Relaxed crystal structures

Mn2Co3Sb4 (P42/m), relaxed in r2SCAN:
{"group": "P4_2/m", "cell": {"a": 9.378, "c": 3.942}, "sites": [["Co", "2d", 0, 0.5, 0.5], ["Mn", "4j", 0.1526, 0.571, 0], ["Co", "4j", 0.9115, 0.6914, 0], ["Sb", "4j", 0.0664, 0.7768, 0.5], ["Sb", "4j", 0.7405, 0.6084, 0.5]]}
